Relaxed structures from a DFT study of the Os2Al3-type Ru2Al3(110) / 7 atomic planes of Ta-terminated rock-salt TaN(111) / Os2Al3-type Ru2Al3(110) junction

They can include metastable forms and reference structures, such as a clean host or a free molecule. Learned potentials proposed many of the starting structures, and made any amorphous part.

One of the parted halves (60 Al, 45 N, 40 Ru and 60 Ta atoms), relaxed in r2SCAN with the first 40 atoms held:
205
Lattice="9.5597 0 0 -1.8954 13.0536 0 0 0 43" pbc="T T F"
Al 3.468 0.265 6.5
Ru 1.101 1.048 6.5
Al 8.128 1.632 6.5
Ru 5.595 2.216 6.5
Al 3.228 2.999 6.5
Al 0.604 3.528 6.5
Ru 7.797 4.311 6.5
Al 5.264 4.895 6.5
Ru 2.731 5.479 6.5
Al 0.365 6.262 6.5
Al 7.3 6.791 6.5
Ru 4.933 7.575 6.5
Al 2.4 8.159 6.5
Ru -0.132 8.742 6.5
Al 7.06 9.526 6.5
Al 4.436 10.055 6.5
Ru 2.069 10.838 6.5
Al -0.464 11.422 6.5
Ru 6.564 12.006 6.5
Al 4.197 12.789 6.5
Al 0 0 8.673
Ru 7.027 0.584 8.673
Al 4.66 1.367 8.673
Al 2.036 1.896 8.673
Ru -0.331 2.679 8.673
Al 6.696 3.263 8.673
Ru 4.163 3.847 8.673
Al 1.796 4.631 8.673
Al 8.732 5.16 8.673
Ru 6.365 5.943 8.673
Al 3.832 6.527 8.673
Ru 1.3 7.111 8.673
Al -1.067 7.894 8.673
Al 5.868 8.423 8.673
Ru 3.501 9.206 8.673
Al 0.968 9.79 8.673
Ru 7.996 10.374 8.673
Al 5.629 11.157 8.673
Al 3.004 11.687 8.673
Ru 0.637 12.47 8.673
Al 3.48 0.279 10.85
Ru 1.111 1.043 10.844
Al 8.119 1.612 10.805
Al 3.238 3 10.841
Al 0.614 3.529 10.793
Ru 7.799 4.314 10.843
Ru 2.754 5.497 10.827
Al 0.374 6.269 10.825
Al 7.292 6.786 10.828
Ru 4.917 7.566 10.845
Ru -0.135 8.74 10.841
Al 7.051 9.52 10.805
Al 4.429 10.056 10.84
Al -0.457 11.435 10.819
Ru 6.552 12.004 10.847
Al 4.18 12.771 10.84
Ru 5.594 2.194 10.861
Al 5.273 4.884 10.852
Al 2.393 8.171 10.85
Ru 2.071 10.857 10.863
Ru -0.334 2.659 12.928
Al 1.855 4.659 12.925
Al 2.052 1.891 13.021
Al 6.709 3.304 12.986
Ru 4.174 3.83 13.041
Al 8.786 5.19 12.978
Ru 1.281 7.094 13.048
Al -1.114 7.858 12.983
Al 5.822 8.41 12.958
Al 0.946 9.749 12.987
Ru 7.995 10.372 12.958
Al 5.624 11.165 13.02
Al -1.888 13.05 12.999
Ru 7.005 0.568 13.051
Al 4.658 1.373 13.085
Ru 6.397 5.966 13.069
Al 3.839 6.535 13.054
Ru 3.488 9.24 13.052
Al 3.001 11.698 13.08
Ru 0.652 12.482 13.07
Al 8.131 1.695 14.944
Al 0.697 3.51 14.882
Al 6.953 9.531 14.957
Al -0.502 11.341 14.988
Al 5.297 4.938 15.143
Al 2.386 8.149 15.126
Ru 7.976 4.359 15.244
Al 4.413 10.21 15.206
Al 3.439 0.208 15.293
Ru 5.712 2.383 15.292
Al 3.213 2.901 15.262
Ru 2.754 5.39 15.26
Al 0.41 6.15 15.251
Al 7.315 6.866 15.281
Ru 4.935 7.679 15.318
Ru -0.26 8.635 15.26
Ru 1.91 10.711 15.312
Ru 6.606 12.009 15.345
Al 4.224 12.908 15.283
Ru 1.064 1.088 15.368
Ta 0.928 3.964 17.424
Ta 8.88 1.255 17.544
Ta 7.035 4.002 17.53
Ta 2.362 6.532 17.505
Ta 7.174 9.047 17.525
Ta 0.722 9.16 17.494
Ta 2.398 11.778 17.532
Ta 5.649 1.318 17.56
Ta 4.037 4.011 17.614
Ta -0.833 6.54 17.636
Ta 5.491 6.53 17.562
Ta 3.785 9.202 17.609
Ta 5.359 11.788 17.566
Ta 2.554 1.376 17.668
Ta -0.977 11.901 17.651
N 8.815 4.671 18.599
N 5.499 9.934 18.638
N 0.78 12.546 18.64
N 7.273 2.213 18.697
N -0.866 10.091 18.749
N 4.135 2.201 18.836
N 0.607 2.343 18.847
N 0.796 7.449 18.798
N 3.941 7.378 18.786
N 2.285 4.892 18.895
N 6.817 7.488 18.947
N 2.159 10.112 18.893
N 6.814 12.697 18.884
N 5.443 4.871 19.011
N 3.751 12.7 19.025
Ta 0.928 0.446 19.933
Ta 2.385 3.01 19.922
Ta -0.952 8.279 19.905
Ta 7.171 5.653 19.99
Ta 6.926 10.86 19.951
Ta 5.668 3.012 20.067
Ta 8.643 3.183 20.119
Ta 0.487 5.719 20.079
Ta 2.389 8.312 20.054
Ta 3.907 10.806 20.062
Ta 3.88 0.489 20.16
Ta 7.16 0.653 20.225
Ta 5.313 8.373 20.185
Ta 0.54 11.078 20.196
Ta 3.816 5.822 20.28
N 8.982 1.304 21.197
N 3.959 3.917 21.295
N 0.847 3.961 21.291
N 5.614 6.482 21.282
N 0.623 9.183 21.286
N 7.139 9.152 21.278
N 2.294 11.722 21.305
N 5.356 11.807 21.346
N 2.28 1.469 21.448
N 2.01 6.665 21.415
N -1.242 11.867 21.381
N 5.393 1.368 21.505
N 6.897 4.085 21.504
N 8.544 6.686 21.456
N 3.523 9.306 21.559
Ta 7.198 2.177 22.547
Ta 8.678 4.765 22.529
Ta 5.375 9.944 22.512
Ta 0.506 12.631 22.521
Ta 2.373 4.902 22.604
Ta 3.813 7.436 22.555
Ta -0.947 10.1 22.642
Ta 0.569 2.329 22.706
Ta 6.827 7.526 22.716
Ta 6.736 12.811 22.714
Ta 3.857 2.391 22.828
Ta 5.324 4.922 22.801
Ta 0.492 7.607 22.801
Ta 1.998 10.18 22.823
Ta 3.421 12.702 22.881
N 3.895 10.823 23.72
N 0.819 0.472 23.796
N 5.7 3.031 23.759
N 0.656 5.733 23.821
N 7.08 5.696 23.836
N 2.29 8.291 23.834
N 6.867 10.942 23.794
N 6.905 0.568 23.945
N 2.113 3.182 23.918
N 3.713 0.614 23.97
N 8.452 3.208 23.985
N 3.603 5.904 24.047
N -1.221 8.417 23.96
N 5.155 8.407 23.975
N 0.278 11.142 24.074
Ta 8.575 1.4 25.052
Ta 0.49 4.067 25.137
Ta 3.628 4.077 25.097
Ta 8.478 6.63 25.111
Ta 5.305 6.658 25.071
Ta 0.428 9.253 25.056
Ta 5.138 11.859 25.093
Ta 2.095 1.469 25.18
Ta 5.338 1.478 25.151
Ta 6.873 4.072 25.187
Ta 1.983 6.703 25.221
Ta 3.581 9.342 25.179
Ta 6.8 9.263 25.159
Ta -1.372 11.896 25.209
Ta 1.807 11.973 25.173

One of the parted halves (60 Al and 40 Ru atoms), relaxed in r2SCAN with the first 40 atoms held:
100
Lattice="9.5597 0 0 -1.8954 13.0536 0 0 0 43" pbc="T T F"
Ru 4.609 0.024 34.089
Al 2.243 0.808 34.089
Al 9.178 1.337 34.089
Ru 6.811 2.12 34.089
Al 4.278 2.704 34.089
Ru 1.746 3.288 34.089
Al 8.938 4.071 34.089
Al 6.314 4.6 34.089
Ru 3.947 5.383 34.089
Al 1.414 5.967 34.089
Ru 8.442 6.551 34.089
Al 6.075 7.334 34.089
Al 3.45 7.864 34.089
Ru 1.083 8.647 34.089
Al 8.11 9.231 34.089
Ru 5.578 9.815 34.089
Al 3.211 10.598 34.089
Al 0.586 11.127 34.089
Ru 7.779 11.91 34.089
Al 5.247 12.494 34.089
Ru 8.243 0.488 36.261
Al 5.71 1.072 36.261
Ru 3.178 1.656 36.261
Al 0.811 2.439 36.261
Al 7.746 2.968 36.261
Ru 5.379 3.752 36.261
Al 2.846 4.336 36.261
Ru 0.314 4.92 36.261
Al 7.507 5.703 36.261
Al 4.882 6.232 36.261
Ru 2.515 7.015 36.261
Al -0.017 7.599 36.261
Ru 7.01 8.183 36.261
Al 4.643 8.966 36.261
Al 2.018 9.495 36.261
Ru -0.349 10.278 36.261
Al 6.678 10.862 36.261
Ru 4.146 11.446 36.261
Al 1.779 12.23 36.261
Al -0.846 12.759 36.261
Al 0.766 2.399 27.519
Al 7.788 3.008 27.519
Al 7.462 5.661 27.52
Al 4.924 6.274 27.52
Al 4.6 8.926 27.519
Al 2.062 9.535 27.52
Al 1.735 12.188 27.52
Al -0.803 12.8 27.52
Ru 8.232 0.475 27.619
Ru 3.185 1.668 27.616
Ru 5.369 3.741 27.618
Ru 0.322 4.932 27.618
Ru 2.503 7.002 27.618
Ru 7.018 8.194 27.618
Ru -0.356 10.267 27.618
Ru 4.156 11.459 27.617
Al 5.709 1.073 27.685
Al 2.846 4.334 27.686
Al -0.019 7.6 27.686
Al 6.679 10.861 27.686
Al 2.235 0.802 29.742
Al 9.184 1.342 29.742
Al 8.93 4.065 29.742
Al 6.32 4.606 29.742
Al 6.067 7.329 29.743
Al 3.456 7.869 29.742
Al 3.204 10.592 29.742
Al 0.593 11.132 29.743
Ru 4.589 0.004 29.761
Ru 6.831 2.14 29.762
Al 4.277 2.704 29.75
Ru 1.724 3.268 29.761
Ru 3.966 5.403 29.762
Al 1.414 5.967 29.752
Ru 8.42 6.531 29.762
Ru 1.103 8.666 29.762
Al 8.11 9.23 29.751
Ru 5.557 9.795 29.761
Ru 7.799 11.93 29.761
Al 5.246 12.494 29.752
Ru 8.245 0.493 31.922
Al 5.71 1.072 31.911
Ru 3.174 1.651 31.922
Al 0.809 2.437 31.927
Al 7.747 2.971 31.927
Ru 5.381 3.756 31.922
Al 2.846 4.336 31.911
Ru 0.31 4.915 31.922
Al 7.504 5.7 31.928
Al 4.883 6.234 31.927
Ru 2.518 7.019 31.922
Al -0.018 7.599 31.912
Ru 7.006 8.178 31.922
Al 4.641 8.964 31.927
Al 2.019 9.498 31.927
Ru -0.346 10.283 31.922
Al 6.678 10.862 31.912
Ru 4.143 11.442 31.922
Al 1.777 12.227 31.927
Al -0.844 12.761 31.927
